Relaxed structures: P3121 Te(10-10) on P63mc CdSe(11-20)

6 cells of Te(10-10) on 3 of CdSe(11-20), with [1-21-3] along [1-100]; the film is strained by +2.8% and −3.3% in the plane and −0.6% along its normal. The learned potential PET-MAD placed the film on the substrate, for up to three pairs of terminations. DFT then relaxed up to 6 Å on each side of the interface, with the rest of the substrate held and the rest of the film rigid, and the same atoms of each slab alone.

The interface (Cd66Se66Te108), relaxed in r2SCAN+rVV10:
240
Lattice="0 7.4971 0 -21.146 0 0 0 0 60.48" pbc="T T F"
Se -20.407 2.359 7.268
Se -13.358 2.359 7.268
Se -6.309 2.359 7.268
Se -16.883 5.131 7.269
Se -9.834 5.131 7.269
Se -2.785 5.131 7.269
Cd -18.004 2.926 7.965
Cd -10.955 2.926 7.965
Cd -3.907 2.926 7.965
Cd -14.477 4.565 7.963
Cd -7.428 4.565 7.963
Cd -0.38 4.565 7.963
Cd -14.12 1.241 9.51
Cd -7.071 1.241 9.51
Cd -0.022 1.241 9.51
Cd -17.646 6.252 9.509
Cd -10.597 6.252 9.509
Cd -3.549 6.252 9.509
Se -16.798 1.275 9.604
Se -9.749 1.275 9.604
Se -2.7 1.275 9.604
Se -20.323 6.218 9.603
Se -13.274 6.218 9.603
Se -6.225 6.218 9.603
Se -20.309 2.482 11.718
Se -13.26 2.482 11.718
Se -6.212 2.482 11.718
Se -16.785 5.013 11.719
Se -9.737 5.013 11.719
Se -2.688 5.013 11.719
Cd -17.653 2.511 11.784
Cd -10.605 2.511 11.784
Cd -3.556 2.511 11.784
Cd -14.129 4.984 11.785
Cd -7.08 4.984 11.785
Cd -0.031 4.984 11.785
Se -16.752 1.25 13.905
Cd -14.099 1.25 13.905
Se -9.703 1.25 13.905
Cd -7.05 1.25 13.905
Se -2.654 1.25 13.905
Cd -0.002 1.25 13.905
Se -20.276 6.248 13.905
Cd -17.623 6.248 13.905
Se -13.227 6.248 13.905
Cd -10.575 6.248 13.905
Se -6.179 6.248 13.905
Cd -3.526 6.248 13.905
Se -20.276 2.499 16.069
Cd -17.623 2.499 16.069
Se -13.227 2.499 16.069
Cd -10.575 2.499 16.069
Se -6.179 2.499 16.069
Cd -3.526 2.499 16.069
Se -16.752 4.998 16.069
Cd -14.099 4.998 16.069
Se -9.703 4.998 16.069
Cd -7.05 4.998 16.069
Se -2.654 4.998 16.069
Cd -0.002 4.998 16.069
Se -16.752 1.25 18.233
Cd -14.099 1.25 18.233
Se -9.703 1.25 18.233
Cd -7.05 1.25 18.233
Se -2.654 1.25 18.233
Cd -0.002 1.25 18.233
Se -20.276 6.248 18.233
Cd -17.623 6.248 18.233
Se -13.227 6.248 18.233
Cd -10.575 6.248 18.233
Se -6.179 6.248 18.233
Cd -3.526 6.248 18.233
Se -20.276 2.499 20.397
Cd -17.623 2.499 20.397
Se -13.227 2.499 20.397
Cd -10.575 2.499 20.397
Se -6.179 2.499 20.397
Cd -3.526 2.499 20.397
Se -16.752 4.998 20.397
Cd -14.099 4.998 20.397
Se -9.703 4.998 20.397
Cd -7.05 4.998 20.397
Se -2.654 4.998 20.397
Cd -0.002 4.998 20.397
Se -16.752 1.25 22.562
Cd -14.099 1.25 22.562
Se -9.703 1.25 22.562
Cd -7.05 1.25 22.562
Se -2.654 1.25 22.562
Cd -0.002 1.25 22.562
Se -20.276 6.248 22.562
Cd -17.623 6.248 22.562
Se -13.227 6.248 22.562
Cd -10.575 6.248 22.562
Se -6.179 6.248 22.562
Cd -3.526 6.248 22.562
Cd -10.636 2.531 24.644
Cd -17.669 2.479 24.712
Se -13.278 2.51 24.715
Se -6.138 2.489 24.711
Cd -21.114 4.989 24.737
Cd -14.19 4.998 24.668
Se -9.697 4.994 24.694
Cd -7.041 4.969 24.683
Se -2.629 5.014 24.724
Se -20.323 2.446 24.786
Cd -3.471 2.497 24.753
Se -16.835 5.008 24.776
Se -9.694 1.249 26.746
Se -13.274 6.225 26.831
Cd -10.62 6.279 26.816
Se -6.156 6.264 26.808
Cd -14.143 1.23 26.876
Se -16.802 1.254 26.912
Cd -7.033 1.267 26.885
Cd -3.485 6.235 26.917
Cd -0.021 1.211 27.013
Se -2.699 1.291 26.986
Se -20.331 6.168 26.99
Cd -17.657 6.227 27.022
Cd -10.763 2.948 28.384
Cd -14.347 4.566 28.549
Cd -7.305 4.63 28.462
Cd -17.927 2.888 28.646
Cd -0.398 4.546 28.716
Cd -3.924 2.806 28.803
Se -13.17 2.341 29.031
Se -9.745 5.206 29.026
Se -6.448 2.337 29.187
Se -16.762 5.105 29.236
Se -2.864 5.139 29.194
Se -20.344 2.306 29.26
Te -7.565 7.146 31.827
Te -18.191 6.95 31.878
Te -14.73 1.988 31.971
Te -3.816 2.085 31.973
Te -0.408 4.5 32.047
Te -11.213 4.561 31.988
Te -7.814 4.478 32.744
Te -4.268 6.858 32.809
Te -0.731 1.752 32.949
Te -11.36 1.863 32.873
Te -18.411 4.266 32.921
Te -14.919 6.79 32.901
Te -5.153 3.846 33.736
Te -19.183 1.169 33.836
Te -8.678 1.31 33.804
Te -15.748 3.697 33.918
Te -1.613 6.247 33.865
Te -12.273 6.242 33.951
Te -16.238 0.809 35.725
Te -5.683 0.811 35.711
Te -12.722 3.311 35.726
Te -2.155 3.307 35.721
Te -19.767 5.808 35.714
Te -9.208 5.812 35.712
Te -12.941 0.618 36.703
Te -2.368 0.618 36.703
Te -19.99 3.117 36.703
Te -9.417 3.117 36.703
Te -16.466 5.616 36.703
Te -5.893 5.616 36.703
Te -17.419 2.44 37.717
Te -6.845 2.44 37.717
Te -13.894 4.939 37.717
Te -3.321 4.939 37.717
Te -20.943 7.438 37.717
Te -10.37 7.438 37.717
Te -14.479 2.032 39.541
Te -3.906 2.032 39.541
Te -10.955 4.531 39.541
Te -0.382 4.531 39.541
Te -18.004 7.03 39.541
Te -7.431 7.03 39.541
Te -11.179 1.867 40.549
Te -0.606 1.867 40.549
Te -18.228 4.366 40.549
Te -7.655 4.366 40.549
Te -14.703 6.865 40.549
Te -4.13 6.865 40.549
Te -19.181 1.19 41.563
Te -8.608 1.19 41.563
Te -15.656 3.689 41.563
Te -5.083 3.689 41.563
Te -12.132 6.188 41.563
Te -1.559 6.188 41.563
Te -16.242 0.783 43.387
Te -5.669 0.783 43.387
Te -12.717 3.282 43.387
Te -2.144 3.282 43.387
Te -19.766 5.781 43.387
Te -9.193 5.781 43.387
Te -12.941 0.618 44.396
Te -2.368 0.618 44.396
Te -19.99 3.117 44.396
Te -9.417 3.117 44.396
Te -16.466 5.616 44.396
Te -5.893 5.616 44.396
Te -17.419 2.44 45.41
Te -6.845 2.44 45.41
Te -13.894 4.939 45.41
Te -3.321 4.939 45.41
Te -20.943 7.438 45.41
Te -10.37 7.438 45.41
Te -14.479 2.032 47.234
Te -3.906 2.032 47.234
Te -10.955 4.531 47.234
Te -0.382 4.531 47.234
Te -18.004 7.03 47.234
Te -7.431 7.03 47.234
Te -11.179 1.867 48.242
Te -0.606 1.867 48.242
Te -18.228 4.366 48.242
Te -7.655 4.366 48.242
Te -14.703 6.865 48.242
Te -4.13 6.865 48.242
Te -19.165 1.171 49.241
Te -8.592 1.171 49.241
Te -15.641 3.67 49.241
Te -5.068 3.67 49.241
Te -12.116 6.169 49.241
Te -1.543 6.169 49.241
Te -16.157 0.677 51.147
Te -5.584 0.677 51.147
Te -12.633 3.176 51.147
Te -2.06 3.176 51.147
Te -19.681 5.676 51.147
Te -9.108 5.676 51.147
Te -12.847 0.518 52.231
Te -2.274 0.518 52.231
Te -19.895 3.017 52.231
Te -9.322 3.017 52.231
Te -16.371 5.516 52.231
Te -5.798 5.516 52.231
Te -17.341 2.307 53.135
Te -6.768 2.307 53.135
Te -13.817 4.806 53.135
Te -3.244 4.806 53.135
Te -20.865 7.305 53.135
Te -10.292 7.305 53.135

The strained slab of P3121 Te(10-10) alone (Te108), relaxed in r2SCAN+rVV10:
108
Lattice="0 7.4971 0 -21.146 0 0 0 0 34.56" pbc="T T F"
Te -14.624 2.036 6.73
Te -4.051 2.036 6.73
Te -11.099 4.536 6.729
Te -0.526 4.536 6.729
Te -18.148 7.034 6.73
Te -7.575 7.035 6.73
Te -11.324 1.861 7.668
Te -0.751 1.861 7.668
Te -18.372 4.359 7.668
Te -7.799 4.36 7.668
Te -14.848 6.858 7.668
Te -4.275 6.858 7.668
Te -19.232 1.243 8.653
Te -8.659 1.244 8.653
Te -15.707 3.742 8.653
Te -5.134 3.742 8.653
Te -12.183 6.242 8.653
Te -1.61 6.242 8.653
Te -16.237 0.793 10.522
Te -5.664 0.793 10.522
Te -12.713 3.292 10.522
Te -2.14 3.292 10.522
Te -19.761 5.791 10.522
Te -9.188 5.791 10.522
Te -12.924 0.598 11.509
Te -2.351 0.598 11.509
Te -19.973 3.097 11.509
Te -9.4 3.097 11.509
Te -16.449 5.596 11.509
Te -5.876 5.596 11.509
Te -17.401 2.42 12.523
Te -6.828 2.42 12.523
Te -13.877 4.919 12.523
Te -3.304 4.919 12.523
Te -20.926 7.418 12.523
Te -10.353 7.418 12.523
Te -14.463 2.012 14.347
Te -3.889 2.012 14.347
Te -10.938 4.511 14.347
Te -0.365 4.511 14.347
Te -17.987 7.01 14.347
Te -7.414 7.01 14.347
Te -11.162 1.847 15.355
Te -0.589 1.847 15.355
Te -18.211 4.346 15.355
Te -7.638 4.346 15.355
Te -14.686 6.845 15.355
Te -4.114 6.845 15.355
Te -19.164 1.17 16.369
Te -8.591 1.17 16.369
Te -15.639 3.669 16.369
Te -5.066 3.669 16.369
Te -12.115 6.168 16.369
Te -1.542 6.168 16.369
Te -16.225 0.762 18.193
Te -5.652 0.762 18.193
Te -12.7 3.262 18.193
Te -2.127 3.262 18.193
Te -19.749 5.761 18.193
Te -9.176 5.761 18.193
Te -12.924 0.598 19.201
Te -2.351 0.598 19.201
Te -19.973 3.097 19.201
Te -9.4 3.097 19.201
Te -16.449 5.596 19.201
Te -5.876 5.596 19.201
Te -17.401 2.42 20.215
Te -6.828 2.42 20.215
Te -13.877 4.919 20.215
Te -3.304 4.919 20.215
Te -20.926 7.418 20.215
Te -10.353 7.418 20.215
Te -14.463 2.012 22.04
Te -3.889 2.012 22.04
Te -10.938 4.511 22.04
Te -0.365 4.511 22.04
Te -17.987 7.01 22.04
Te -7.414 7.01 22.04
Te -11.162 1.847 23.048
Te -0.589 1.847 23.048
Te -18.211 4.346 23.048
Te -7.638 4.346 23.048
Te -14.686 6.845 23.048
Te -4.114 6.845 23.048
Te -19.148 1.151 24.047
Te -8.575 1.151 24.047
Te -15.624 3.65 24.047
Te -5.051 3.65 24.047
Te -12.099 6.149 24.047
Te -1.526 6.149 24.047
Te -16.14 0.657 25.952
Te -5.567 0.657 25.952
Te -12.616 3.156 25.952
Te -2.043 3.156 25.952
Te -19.665 5.655 25.952
Te -9.091 5.655 25.952
Te -12.83 0.497 27.037
Te -2.257 0.497 27.037
Te -19.878 2.996 27.037
Te -9.305 2.996 27.037
Te -16.354 5.495 27.037
Te -5.781 5.495 27.037
Te -17.324 2.286 27.941
Te -6.751 2.286 27.941
Te -13.8 4.785 27.941
Te -3.227 4.785 27.941
Te -20.848 7.285 27.941
Te -10.275 7.285 27.941
